Relaxed surfaces of Nb2Te3 (C2/m)

Miller indices refer to the conventional cell with roughly a = 15.3 Å, b = 3.7 Å, c = 10.7 Å, beta = 123.4°. A slab's termination, or an adsorbate's site, needn't be the most stable one. Unless it was free, the lattice is the bulk crystal's, which may come from another functional.

A (100) slab (12 Nb and 18 Te atoms), relaxed in r2SCAN+rVV10:
30
Lattice="3.6963 0 0 0 10.5442 0 0 0 31.5646" pbc="T T F"
Te 0 7.924 7.417
Te 1.848 0.571 7.659
Te 1.848 4.578 7.757
Nb 0 2.597 8.463
Nb 1.848 7.174 9.371
Nb 0 9.756 9.494
Nb 1.848 3.725 10.432
Te 0 1.723 11.03
Te 0 5.802 11.013
Te 1.848 9.019 11.444
Te 1.848 3.826 13.748
Te 0 0.55 14.24
Te 0 7.009 14.164
Nb 1.848 9.082 14.736
Nb 0 3.085 15.705
Nb 1.848 5.644 15.86
Nb 0 10.191 16.829
Te 1.848 8.179 17.324
Te 1.848 1.72 17.4
Te 0 4.903 17.817
Te 0 10.254 20.12
Te 1.848 7.006 20.535
Te 1.848 2.927 20.552
Nb 0 5.004 21.133
Nb 1.848 9.517 22.07
Nb 0 1.555 22.193
Nb 1.848 6.133 23.101
Te 0 4.151 23.807
Te 0 8.158 23.905
Te 1.848 0.805 24.147

A (31-3) slab (20 Nb and 30 Te atoms), relaxed in r2SCAN+rVV10:
50
Lattice="9.3878 0 0 1.7887 10.4514 0 0 0 26.3761" pbc="T T F"
Te 2.597 1.271 7.406
Te 2.537 5.048 7.389
Te 6.57 4.978 7.64
Nb 4.643 2.901 8.133
Te 4.843 8.036 8.102
Nb 9.291 5.309 8.218
Te 6.881 1.401 8.38
Nb 2.19 7.402 8.745
Nb 6.389 10.341 8.681
Te 8.868 7.947 8.758
Te 2.214 10.096 9.813
Te 9.93 3.408 9.978
Nb 2.756 1.145 10.248
Nb 7.253 3.871 10.24
Te 4.344 3.51 10.647
Nb 9.26 6.024 10.872
Nb 4.381 8.724 10.921
Te 2.779 6.346 11.079
Te 6.53 6.357 11.283
Te 6.677 10.193 11.374
Te 7.596 1.915 12.221
Nb 2.414 10.081 12.544
Te 9.492 8.464 12.625
Te 2.171 1.869 13.007
Nb 4.949 2.122 13.143
Nb 7.144 4.495 13.233
Te 9.922 4.748 13.369
Nb 2.08 6.988 13.832
Te 4.389 8.605 13.751
Te 4.496 4.702 14.155
Te 7.204 6.876 15.002
Te 5.563 0.261 15.093
Te 9.314 0.271 15.298
Nb 2.833 0.593 15.504
Nb 9.5 8.345 15.455
Te 7.749 3.108 15.729
Nb 4.84 2.746 16.136
Nb 9.337 5.473 16.128
Te 2.162 3.209 16.398
Te 2.28 6.973 16.563
Te 5.013 9.121 17.618
Nb 2.304 9.667 17.632
Nb 7.492 6.728 17.696
Te 5.212 5.217 17.996
Nb 2.802 1.309 18.158
Nb 7.449 3.716 18.243
Te 9.039 9.033 18.274
Te 5.523 1.64 18.736
Te 9.556 1.57 18.987
Te 9.496 5.346 18.97

A (31-3) slab (28 Nb and 42 Te atoms), relaxed in r2SCAN+rVV10:
70
Lattice="9.3878 0 0 1.7887 10.4514 0 0 0 31.4269" pbc="T T F"
Te 2.479 5.034 7.347
Te 2.526 1.209 7.394
Te 6.537 4.926 7.517
Nb 4.617 2.789 8.07
Te 4.826 7.999 8.128
Nb 9.218 5.264 8.194
Te 6.872 1.32 8.29
Nb 2.144 7.393 8.709
Te 8.819 7.903 8.74
Nb 6.358 10.292 8.652
Te 2.187 10.057 9.913
Te 9.939 3.398 9.985
Nb 7.27 3.872 10.02
Nb 2.737 1.118 10.218
Te 4.399 3.472 10.572
Nb 9.293 5.992 10.856
Nb 4.352 8.648 10.942
Te 2.79 6.255 10.976
Te 6.646 10.163 11.342
Te 6.553 6.212 11.358
Te 7.52 2.016 12.241
Te 9.411 8.446 12.536
Nb 2.34 9.942 12.689
Te 2.084 1.849 12.938
Nb 4.843 2.104 13.104
Te 9.865 4.743 13.395
Nb 7.061 4.416 13.56
Nb 2.149 7.055 13.632
Te 4.469 8.584 13.748
Te 4.333 4.684 14.014
Te 5.595 0.324 15.017
Te 7.188 6.912 15.046
Nb 9.548 8.338 15.331
Te 9.373 0.244 15.423
Nb 2.839 0.603 15.392
Nb 4.887 2.839 16.034
Te 7.741 3.198 16.003
Nb 9.355 5.556 16.096
Te 2.132 3.119 16.41
Te 2.328 6.982 16.381
Te 5.183 9.21 17.413
Te 5.046 5.31 17.679
Nb 7.366 6.839 17.794
Nb 2.454 9.478 17.867
Te 9.039 9.152 18.032
Nb 2.883 1.339 18.323
Te 5.643 1.594 18.488
Nb 7.175 3.952 18.738
Te 9.492 5.448 18.891
Te 9.595 1.426 19.186
Te 2.87 3.731 20.085
Te 2.963 7.682 20.069
Nb 5.164 5.246 20.485
Te 6.726 7.639 20.45
Nb 9.61 7.902 20.571
Te 5.116 10.423 20.855
Nb 4.989 2.325 21.208
Te 7.175 0.045 21.442
Nb 2.246 10.022 21.407
Te 7.328 3.837 21.514
Te 10.084 5.991 22.687
Nb 7.371 6.501 22.717
Nb 3.157 3.602 22.775
Te 0.855 2.122 23.137
Nb 9.686 8.63 23.232
Te 4.69 5.895 23.299
Nb 3.11 0.654 23.357
Te 2.978 8.968 23.91
Te 5.201 2.234 24.033
Te 7.036 8.86 24.08

A (11-3) slab (20 Nb and 30 Te atoms), relaxed in r2SCAN+rVV10:
50
Lattice="7.7977 0 0 0.4013 12.9198 0 0 0 27.6479" pbc="T T F"
Te 4.323 9.941 7.265
Te 6.68 12.69 8.431
Te 1.222 4.271 8.677
Te 4.735 3.3 8.793
Te 7.903 7.666 8.794
Nb 2.502 8.917 8.953
Nb 7.206 2.26 9.155
Nb 6.572 5.21 9.38
Nb 4.343 11.371 9.56
Te 4.094 6.873 9.745
Te 1.782 11.06 10.452
Te 6.07 9.885 10.918
Nb 1.688 6.358 11.034
Te 3.98 0.694 11.292
Nb 5.832 2.765 11.369
Nb 6.953 12.576 11.373
Te 0.636 1.728 11.496
Nb 3.364 8.937 11.598
Te 6.956 5.326 11.958
Te 3.147 4.338 12.178
Te 0.928 8.363 12.826
Te 5.025 7.485 13.399
Nb 0.867 3.742 13.678
Nb 5.004 0.057 13.816
Nb 6.137 10.084 13.832
Te 3.528 10.977 13.755
Te 8.015 12.083 13.893
Nb 2.477 6.399 13.97
Te 6.116 2.655 14.248
Te 2.415 1.778 14.822
Te 0.197 5.803 15.47
Te 4.186 4.814 15.69
Nb 7.777 1.203 16.05
Te 2.708 8.412 16.152
Nb 5.31 7.376 16.279
Nb 4.59 10.484 16.274
Te 7.162 9.446 16.355
Nb 1.656 3.783 16.613
Te 5.072 0.255 16.73
Te 1.963 12 17.196
Te 7.048 3.267 17.903
Nb 7.199 11.689 18.088
Nb 4.57 4.93 18.268
Nb 3.936 7.88 18.493
Nb 0.842 1.223 18.695
Te 3.238 2.474 18.854
Te 6.406 6.84 18.854
Te 2.122 5.869 18.971
Te 4.863 10.37 19.217
Te 6.819 0.199 20.383

A (51-3) slab (20 Nb and 30 Te atoms), relaxed in r2SCAN+rVV10:
50
Lattice="9.2253 0 0 -0.3392 11.9443 0 0 0 25.9777" pbc="T T F"
Te 3.133 7.558 7.253
Te 6.349 3.498 7.499
Nb 4.502 5.464 8.218
Te 0.279 1.246 8.404
Te 6.015 10.233 8.354
Nb 6.816 0.979 8.605
Te -0.201 7.88 8.885
Nb 8.612 10.604 9.086
Nb 1.932 6.14 9.351
Te 2.318 10.531 9.443
Te 3.118 3.643 9.503
Nb 3.712 8.157 10.002
Te 6.059 6.497 10.068
Nb 6.06 3.552 10.481
Te 8.757 4.202 10.578
Te 5.448 0.898 10.884
Nb 8.221 1.47 10.98
Nb 1.125 8.839 11.346
Te 8.112 10.583 11.645
Te 1.836 1.426 11.93
Te 2.567 6.544 11.944
Nb 2.886 10.976 12.13
Te 5.155 9.279 12.172
Te 4.77 3.785 12.948
Nb 5.34 6.543 12.925
Te 8.096 6.98 13.029
Nb 7.526 4.223 13.053
Te 7.711 1.486 13.805
Nb 0.415 11.733 13.848
Te 1.074 4.221 14.034
Te 1.805 9.339 14.047
Te 4.754 0.182 14.333
Nb 2.515 1.926 14.632
Nb 4.645 9.295 14.998
Te 7.418 9.867 15.094
Te 4.108 6.563 15.4
Nb 6.805 7.213 15.496
Te 6.807 4.268 15.91
Nb -0.071 2.608 15.976
Te 1.323 0.235 16.534
Te 0.522 7.122 16.475
Nb 1.708 4.625 16.627
Nb 4.253 0.161 16.892
Te 3.842 2.885 17.093
Nb 6.05 9.786 17.373
Te 6.85 0.532 17.623
Te 3.362 9.519 17.574
Nb 8.364 5.301 17.76
Te 6.516 7.267 18.479
Te 0.507 3.207 18.725

A (10-1) slab (24 Nb and 36 Te atoms), relaxed in r2SCAN+rVV10 with the first 26 atoms held:
60
Lattice="7.3927 0 0 0 12.922 0 0 0 30.3427" pbc="T T F"
Te 0 3.096 11.986
Te 3.696 3.096 11.986
Te 1.848 12.697 12.578
Te 5.544 12.697 12.578
Te 1.848 9.386 13.163
Te 5.544 9.386 13.163
Te 0 6.065 13.754
Te 3.696 6.065 13.754
Nb 0 1.19 14.216
Nb 3.696 1.19 14.216
Nb 0 8.46 15.102
Nb 3.696 8.46 15.102
Te 1.848 2.977 15.305
Te 5.544 2.977 15.305
Te 0 11.705 15.623
Te 3.696 11.705 15.623
Nb 1.848 6.221 15.825
Nb 5.544 6.221 15.825
Nb 1.848 0.569 16.711
Nb 5.544 0.569 16.711
Te 1.848 8.616 17.174
Te 5.544 8.616 17.174
Te 0 5.295 17.765
Te 3.696 5.295 17.765
Te 0 1.985 18.35
Te 3.696 1.985 18.35
Te 0.001 6.977 7.338
Te 0 3.872 7.917
Te 3.696 4.094 8.019
Te 1.854 0.626 8.571
Te 5.539 0.625 8.572
Nb 1.465 8.406 9.166
Nb 5.931 8.406 9.165
Te 3.698 10.084 9.713
Nb 1.873 3.097 9.861
Nb 5.521 3.098 9.86
Te 0.001 10.48 10.089
Te 1.874 6.093 10.509
Te 5.518 6.095 10.509
Nb 3.696 0.741 10.647
Nb 0 0.706 10.665
Nb 0 7.96 11.51
Nb 3.695 7.931 11.551
Te 1.849 11.554 18.787
Te 5.557 11.609 19.171
Nb 1.758 6.711 19.5
Nb 5.632 6.714 19.486
Nb 1.852 0.981 20.261
Nb 5.536 1.134 20.288
Te 3.702 8.582 20.508
Te 7.374 8.619 20.655
Te 1.828 4.129 20.98
Te 5.551 4.154 21.024
Nb 3.322 11.631 21.045
Nb 0.406 11.616 21.069
Nb 3.67 6.075 21.438
Nb 0.013 6.081 21.539
Te 3.706 1.085 22.385
Te 7.387 1.072 22.384
Te 1.888 10.733 23.191

A (310) slab (16 Nb and 24 Te atoms), relaxed in r2SCAN+rVV10:
40
Lattice="9.3878 0 0 -4.7606 9.4746 0 0 0 26.5811" pbc="T T F"
Te 0.516 6.515 7.469
Te 2.966 3.982 7.837
Te 7.043 4.079 8.429
Nb 0.325 3.812 8.812
Nb 0.414 8.418 9.393
Te 0.83 1.263 9.531
Nb 2.38 6.05 9.472
Te 4.733 1.628 9.91
Nb 7.566 1.899 10.06
Te -1.934 7.35 10.192
Te 2.785 8.501 10.704
Nb -1.942 4.55 11.214
Te 0.936 4.677 11.229
Te 4.731 5.163 11.238
Nb 3.112 0.04 11.927
Nb 0.358 7.402 11.872
Nb 5.415 2.842 12.639
Te 8.114 2.231 12.653
Te 2.627 2.601 12.906
Te -3.993 8.456 12.986
Te 5.304 0.073 13.595
Te -1.316 5.929 13.675
Nb 5.284 5.688 13.942
Te 2.584 6.298 13.928
Nb 0.953 1.127 14.709
Nb -1.801 8.489 14.654
Te 5.968 3.366 15.343
Te 0.375 3.853 15.352
Nb 3.253 3.98 15.367
Te 7.914 0.029 15.878
Te 3.245 1.179 16.39
Nb 3.133 6.63 16.521
Te -3.422 6.901 16.671
Nb -1.069 2.479 17.109
Te 0.481 7.266 17.051
Nb 0.897 0.111 17.188
Nb 0.986 4.717 17.769
Te 3.656 4.45 18.152
Te -1.655 4.547 18.744
Te 0.795 2.014 19.112

A (10-1) slab (12 Nb and 18 Te atoms), relaxed in r2SCAN+rVV10 with the first 12 atoms held:
30
Lattice="3.6963 0 0 0 12.922 0 0 0 29.7513" pbc="T T F"
Te 0 3.096 11.986
Te 1.848 12.697 12.578
Te 1.848 9.386 13.163
Te 0 6.065 13.754
Nb 0 1.19 14.216
Nb 0 8.46 15.102
Te 1.848 2.977 15.305
Te 0 11.705 15.623
Nb 1.848 6.221 15.825
Nb 1.848 0.569 16.711
Te 1.848 8.616 17.174
Te 0 5.295 17.765
Te 0 6.985 7.456
Te 0 3.995 7.909
Te 1.848 0.717 8.54
Nb 1.848 8.291 9.15
Nb 1.848 3.18 9.897
Te 0 10.253 9.865
Nb 0 0.773 10.618
Te 1.848 6.043 10.616
Nb 0 7.915 11.555
Te 0 1.925 18.405
Te 1.848 11.522 18.79
Nb 1.848 6.749 19.504
Nb 1.848 0.85 20.363
Te 0 8.703 20.669
Nb 0 11.638 20.799
Te 1.848 4.165 21.031
Nb 0 6.127 21.466
Te 0 0.862 22.481

A (11-1) slab (12 Nb and 18 Te atoms), relaxed in r2SCAN+rVV10:
30
Lattice="7.7977 0 0 -1.3509 9.1258 0 0 0 25.0295" pbc="T T F"
Te 6.383 2.739 7.13
Te 4.055 7.709 8.034
Te 1.154 5.165 8.405
Nb 6.261 5.606 8.619
Nb 4.822 1.16 8.903
Te 4.384 3.982 9.559
Nb 1.814 7.73 9.694
Te 2.275 1.205 9.809
Nb 7.119 3.371 9.839
Te -0.833 7.327 10.592
Te 6.443 0.845 10.929
Nb 5.821 4.903 11.749
Te 3.305 6.797 11.7
Nb 3.855 0.323 12.058
Te 0.699 4.22 12.088
Te 3.995 3.149 12.942
Nb 0.84 7.046 12.972
Te 1.39 0.572 13.329
Nb 6.672 2.466 13.281
Te 6.049 6.524 14.1
Te 5.528 0.042 14.437
Nb 5.373 3.998 15.19
Te 2.42 6.164 15.221
Nb 1.53 8.765 15.336
Te 0.311 3.387 15.471
Nb -0.128 6.209 16.127
Nb 6.231 1.763 16.411
Te 3.54 2.204 16.625
Te -0.711 8.786 16.995
Te 6.109 4.631 17.9

A (51-1) slab (20 Nb and 30 Te atoms), relaxed in r2SCAN+rVV10:
50
Lattice="10.6034 0 0 -4.4558 10.2464 0 0 0 26.3722" pbc="T T F"
Te 8.07 4.58 7.651
Nb 7.762 1.919 7.808
Te 4.929 3.155 7.84
Te 6.92 8.06 7.809
Te -0.224 1.188 8.314
Nb 5.582 5.858 8.618
Te 3.106 6.734 9.213
Nb 4.756 8.996 9.237
Te 6.635 0.101 9.353
Nb -0.896 3.715 9.786
Nb 6.908 3.085 9.902
Te -0.822 6.503 9.935
Te -1.64 10.169 10.061
Te 1.721 3.322 10.687
Nb -3.35 8.051 10.653
Te 6.117 5.478 11.136
Nb 0.485 0.741 11.28
Te 8.674 2.256 11.865
Te 4.888 8.872 11.886
Nb 0.934 5.812 11.951
Nb -1.82 5.023 12.105
Te 1.031 8.591 12.23
Te 4.754 2.056 12.313
Nb -1.412 10.141 12.837
Te 3.489 5.499 13.063
Te -2.496 7.544 13.309
Nb 2.406 2.902 13.535
Te 0.695 0.741 14.059
Te -0.038 4.453 14.142
Nb 2.814 8.02 14.267
Nb 0.06 7.232 14.422
Te 7.379 0.541 14.507
Te 6.708 4.172 14.486
Nb 4.965 2.056 15.093
Te 5.48 7.565 15.236
Nb 4.343 4.993 15.72
Te -0.728 9.722 15.685
Te 2.634 2.874 16.311
Te 1.816 6.541 16.437
Nb 4.689 9.958 16.47
Nb 1.889 9.329 16.586
Te 9.418 2.696 17.019
Nb 6.841 4.048 17.135
Te -2.113 6.31 17.159
Nb 6.014 7.185 17.754
Te 5.673 1.609 18.058
Te -3.936 9.889 18.532
Nb 8.291 0.879 18.564
Te 4.677 4.984 18.563
Te 3.527 8.464 18.721

A (510) slab (24 Nb and 36 Te atoms), relaxed in r2SCAN+rVV10 with the first 24 atoms held:
60
Lattice="10.5442 0 0 -4.1197 11.2165 0 0 0 28.8737" pbc="T T F"
Nb 0.777 10.332 11.886
Te 6.71 3.362 12.237
Te 1.53 7.703 12.447
Nb 7.462 0.732 12.797
Nb 1.463 2.796 13.059
Te -1.757 9.495 13.103
Te 4.703 9.471 13.138
Te 3.537 4.639 13.641
Nb 0.352 0.098 13.72
Te -0.547 4.615 13.675
Nb 4.897 2.161 13.981
Te 6.71 6.407 14.332
Te 1.53 10.749 14.542
Nb 7.462 3.778 14.892
Te 2.362 1.324 15.199
Te 8.823 1.3 15.233
Nb 1.463 5.841 15.154
Te 3.537 7.684 15.736
Nb 0.352 3.143 15.815
Te -0.547 7.66 15.77
Nb 4.897 5.207 16.076
Te 6.71 9.452 16.427
Te 5.649 2.577 16.637
Nb 7.462 6.823 16.987
Te 6.159 6.786 7.428
Te 2.677 8.436 8.009
Te 4.921 3.598 8.55
Nb 3.62 6.064 8.949
Nb -2.745 8.137 9.105
Te -0.566 9.844 9.205
Te 5.811 9.931 9.479
Nb 6.514 5.386 9.783
Nb 0.896 7.453 9.89
Te 1.527 4.754 10.023
Te 6.67 0.342 10.147
Nb 3.288 8.966 10.748
Te -1.681 6.39 10.89
Nb -2.666 10.972 11.037
Te 4.657 6.483 11.332
Te 3.524 1.637 11.413
Te -0.54 1.633 11.526
Nb 6.813 8.316 11.595
Te 2.355 4.306 17.348
Nb 1.427 8.839 17.279
Te 8.836 4.302 17.461
Te 3.582 10.673 17.542
Nb 0.361 6.183 17.836
Te -0.624 10.765 17.984
Nb 4.952 8.189 18.125
Te 5.689 5.597 18.727
Te 0.288 1.185 18.85
Nb -3.201 9.703 18.984
Nb 5.845 0.553 19.09
Te 2.428 7.225 19.395
Te -1.739 7.311 19.668
Nb 0.44 9.018 19.769
Nb 4.619 11.091 19.924
Te 7.438 2.341 20.324
Te 5.562 8.719 20.865
Te 2.08 10.369 21.446
